Relaxed surfaces of Hf3Se6Ni (P63cm)

Miller indices refer to the conventional cell with roughly a = 6.5 Å, c = 12.4 Å. A slab's termination, or an adsorbate's site, needn't be the most stable one. Unless it was free, the lattice is the bulk crystal's, which may come from another functional.

A (0001) slab (6 Hf, 2 Ni and 12 Se atoms), relaxed in r2SCAN+rVV10 with the first 7 atoms held:
20
Lattice="6.4946 0 0 -3.2473 5.6245 0 0 0 24.7177" pbc="T T F"
Se 4.236 0 10.713
Se 1.129 1.956 10.713
Se -2.118 3.668 10.713
Ni 0 0 11.102
Se 0 0 13.615
Se 3.247 1.875 13.698
Se 0 3.75 13.698
Se 0 0 7.506
Se 3.247 1.875 7.569
Se 0 3.75 7.569
Hf 2.131 0 9.111
Hf -1.065 1.845 9.111
Hf 2.182 3.779 9.111
Hf 4.326 0 15.238
Hf 1.084 1.878 15.238
Hf -2.163 3.746 15.238
Ni 0 0 16.878
Se 2.265 0 16.87
Se -1.133 1.962 16.87
Se 2.115 3.663 16.87

A (11-20) slab (24 Hf, 8 Ni and 48 Se atoms), relaxed in r2SCAN+rVV10:
80
Lattice="11.249 0 0 0 12.2306 0 0 0 27.9893" pbc="T T F"
Se 0 4.645 7.041
Se 3.8 4.701 7.249
Se 7.449 4.701 7.249
Se 5.625 1.366 8.487
Se 1.854 1.522 8.479
Se 9.395 1.522 8.479
Hf 1.835 5.514 8.642
Hf 9.414 5.514 8.642
Hf 5.625 5.826 8.665
Ni 0 3.133 8.77
Se 0 7.366 9.457
Se 3.664 7.521 9.472
Se 7.585 7.521 9.472
Hf 0 0.312 9.807
Hf 3.703 0.279 9.842
Hf 7.546 0.279 9.842
Ni 5.625 8.014 10.728
Se 5.625 10.654 10.66
Se 1.853 10.794 10.708
Se 9.396 10.794 10.708
Ni 5.625 2.01 10.787
Se 5.625 4.418 10.816
Se 1.874 4.422 10.947
Se 9.376 4.422 10.947
Hf 0 6.18 11.811
Hf 3.79 6.167 11.778
Hf 7.459 6.167 11.778
Se 0 1.679 11.889
Se 3.674 1.674 11.986
Se 7.575 1.674 11.986
Se 1.965 7.731 12.79
Se 9.284 7.731 12.79
Hf 5.625 12.195 12.892
Hf 1.865 0.016 12.975
Hf 9.384 0.016 12.975
Se 5.625 7.695 12.991
Ni 0 8.156 13.854
Se 0 4.526 14.013
Se 3.746 4.581 13.998
Se 7.503 4.581 13.998
Se 0 10.642 13.976
Se 3.746 10.696 13.991
Se 7.503 10.696 13.991
Ni 0 2.04 14.135
Se 5.625 1.579 14.998
Hf 1.865 6.131 15.014
Hf 9.384 6.131 15.014
Hf 5.625 6.08 15.097
Se 1.965 1.616 15.199
Se 9.284 1.616 15.199
Se 3.674 7.789 16.003
Se 7.575 7.789 16.003
Se 0 7.795 16.101
Hf 0 0.065 16.178
Hf 3.79 0.052 16.211
Hf 7.459 0.052 16.211
Se 1.874 10.538 17.042
Se 9.376 10.538 17.042
Ni 5.625 8.126 17.203
Se 5.625 10.533 17.173
Ni 5.625 1.899 17.262
Se 5.625 4.539 17.33
Se 1.853 4.679 17.282
Se 9.396 4.679 17.282
Hf 3.703 6.395 18.147
Hf 7.546 6.395 18.147
Hf 0 6.427 18.183
Se 0 1.251 18.532
Se 3.664 1.405 18.518
Se 7.585 1.405 18.518
Ni 0 9.248 19.219
Hf 1.835 11.63 19.348
Hf 9.414 11.63 19.348
Hf 5.625 11.942 19.325
Se 5.625 7.481 19.502
Se 1.854 7.638 19.51
Se 9.395 7.638 19.51
Se 3.8 10.816 20.74
Se 7.449 10.816 20.74
Se 0 10.76 20.949

A (10-13) slab (24 Hf, 8 Ni and 48 Se atoms), relaxed in r2SCAN+rVV10 with the first 46 atoms held:
80
Lattice="6.4946 0 0 3.2473 20.84 0 0 0 31.3361" pbc="T T F"
Se 3.247 17.957 11.835
Hf 8.669 20.422 12.07
Se 4.377 1.972 12.283
Se 6.495 6.826 12.451
Hf 7.567 9.271 12.6
Se 2.259 11.699 12.785
Se 6.495 16.487 13.002
Ni 6.495 11.928 13.101
Hf 5.392 18.918 13.16
Se 1.129 0.586 13.288
Se 3.247 5.26 13.485
Hf 4.32 7.725 13.72
Se 5.365 10.115 13.933
Se 3.247 14.969 14.102
Hf 8.669 17.414 14.251
Se 7.483 19.842 14.436
Se 6.495 3.79 14.652
Hf 1.102 6.221 14.811
Ni 3.247 20.071 14.751
Se 2.118 8.729 14.938
Se 6.495 13.403 15.135
Hf 5.422 15.868 15.371
Se 4.377 18.258 15.584
Se 3.247 2.272 15.752
Hf 4.32 4.717 15.901
Se 5.506 7.145 16.086
Se 3.247 11.933 16.302
Ni 3.247 7.374 16.402
Hf 8.64 14.364 16.461
Se 7.624 16.872 16.588
Se 6.495 0.706 16.786
Hf 1.073 3.171 17.021
Se 2.118 5.561 17.234
Se 6.495 10.415 17.403
Hf 5.422 12.86 17.551
Se 4.236 15.288 17.737
Se 6.495 20.076 17.953
Hf 4.35 1.667 18.112
Ni 6.495 15.517 18.052
Se 5.365 4.175 18.239
Se 3.247 8.849 18.436
Hf 2.175 11.314 18.672
Se 7.624 13.704 18.885
Se 3.247 18.558 19.053
Hf 1.073 0.163 19.202
Se 2.259 2.591 19.387
Se 6.539 3.551 7.583
Se 3.239 1.552 8.536
Hf 2.095 3.786 8.974
Se 3.181 11.655 9.184
Se 6.457 0.215 9.703
Se 4.123 5.117 9.715
Hf 5.331 2.718 9.783
Se 6.479 9.688 10.164
Hf 7.605 11.942 10.539
Se 6.498 19.48 10.796
Hf 2.179 1.037 10.968
Se 0.94 3.502 11.227
Se 5.582 13.255 11.341
Se 3.271 8.366 11.359
Hf 4.384 10.862 11.411
Ni 3.255 3.8 11.48
Ni 6.488 2.643 19.481
Hf 5.408 9.688 19.835
Se 6.57 7.307 19.913
Se 4.415 12.289 19.927
Se 6.468 17.029 19.949
Hf 7.578 19.546 20.275
Se 5.354 1.05 20.614
Hf 2.106 8.526 20.691
Se 7.459 10.793 21.134
Ni 3.311 10.783 21.185
Hf 4.34 17.814 21.448
Se 3.186 15.434 21.479
Se 5.326 20.447 21.571
Se 4.176 8.832 22.135
Hf 7.631 16.66 22.188
Se 8.779 18.905 22.736
Ni 6.434 18.894 22.759
Se 5.603 16.915 23.698

A (11-23) slab (30 Hf, 10 Ni and 60 Se atoms), relaxed in r2SCAN+rVV10 with the first 43 atoms held:
100
Lattice="11.249 0 0 5.6245 15.6363 0 0 0 28.9286" pbc="T T F"
Hf 3.767 2.103 11.899
Hf 7.482 2.103 11.899
Hf 11.249 2.084 11.922
Ni 5.625 4.308 12.284
Se 5.625 15.103 12.58
Se 9.374 15.168 12.631
Se 13.124 15.168 12.631
Ni 11.249 11.114 13.554
Se 1.956 2.683 13.698
Se 9.293 2.683 13.698
Se 5.625 2.596 13.808
Se 5.625 6.273 13.85
Se 9.374 6.338 13.901
Se 13.124 6.338 13.901
Hf 3.767 8.222 14.031
Hf 7.482 8.222 14.031
Hf 11.249 8.241 14.008
Se 5.625 10.194 14.085
Se 9.293 10.106 14.195
Se 13.205 10.106 14.195
Hf 1.858 0.079 14.439
Hf 9.391 0.079 14.439
Hf 5.625 0.061 14.462
Ni 11.249 2.285 14.825
Se 11.249 13.08 15.12
Se 7.499 13.144 15.171
Se 14.999 13.144 15.171
Ni 5.625 9.091 16.095
Se 3.668 0.66 16.238
Se 7.581 0.66 16.238
Se 11.249 0.572 16.348
Se 3.75 4.315 16.441
Se 7.499 4.315 16.441
Se 11.249 4.25 16.39
Hf 5.625 6.218 16.548
Hf 9.391 6.199 16.571
Hf 13.107 6.199 16.571
Se 11.249 8.17 16.625
Se 3.668 8.083 16.735
Se 7.581 8.083 16.735
Hf 5.625 13.674 17.002
Hf 9.391 13.693 16.979
Hf 13.107 13.693 16.979
Se 3.729 3.982 7.635
Se 7.52 3.982 7.635
Se 11.249 5.099 7.915
Se 9.27 14.01 8.577
Se 13.228 14.01 8.577
Se 5.625 10.348 8.786
Se 9.377 10.373 8.819
Se 13.121 10.373 8.819
Se 5.625 14.036 8.855
Ni 11.249 14.984 8.965
Hf 11.249 12.326 9.056
Hf 7.495 12.277 9.181
Hf 15.004 12.277 9.181
Hf 5.625 3.893 9.355
Hf 1.914 4.069 9.418
Hf 9.335 4.069 9.418
Ni 11.249 6.257 9.907
Se 5.625 1.397 10.041
Se 1.868 1.558 10.052
Se 9.381 1.558 10.052
Ni 5.625 13.163 11.079
Se 3.689 4.755 11.152
Se 7.561 4.755 11.152
Se 11.249 8.208 11.292
Se 11.249 4.586 11.428
Se 3.756 8.334 11.365
Se 7.493 8.334 11.365
Hf 5.625 10.25 11.428
Hf 9.404 10.184 11.456
Hf 13.094 10.184 11.456
Se 11.249 12.223 11.571
Se 7.599 12.127 11.743
Se 14.899 12.127 11.743
Ni 5.625 0.275 17.385
Se 9.401 11.122 17.624
Se 13.097 11.122 17.624
Se 5.625 11.002 17.657
Ni 11.249 6.805 18.417
Hf 3.746 4.025 18.936
Hf 7.503 4.025 18.936
Se 11.249 14.198 18.945
Se 7.609 14.301 18.864
Se 14.89 14.301 18.864
Hf 11.249 4.063 18.975
Se 5.625 2.233 19.067
Se 5.625 5.907 19.307
Se 1.866 2.372 19.449
Se 9.384 2.372 19.449
Se 9.312 5.993 19.35
Se 13.186 5.993 19.35
Hf 11.249 11.72 19.491
Hf 7.561 11.761 19.469
Hf 14.937 11.761 19.469
Ni 5.625 13.617 19.77
Se 9.371 11.321 21.193
Se 13.127 11.321 21.193
Se 5.625 11.764 21.204
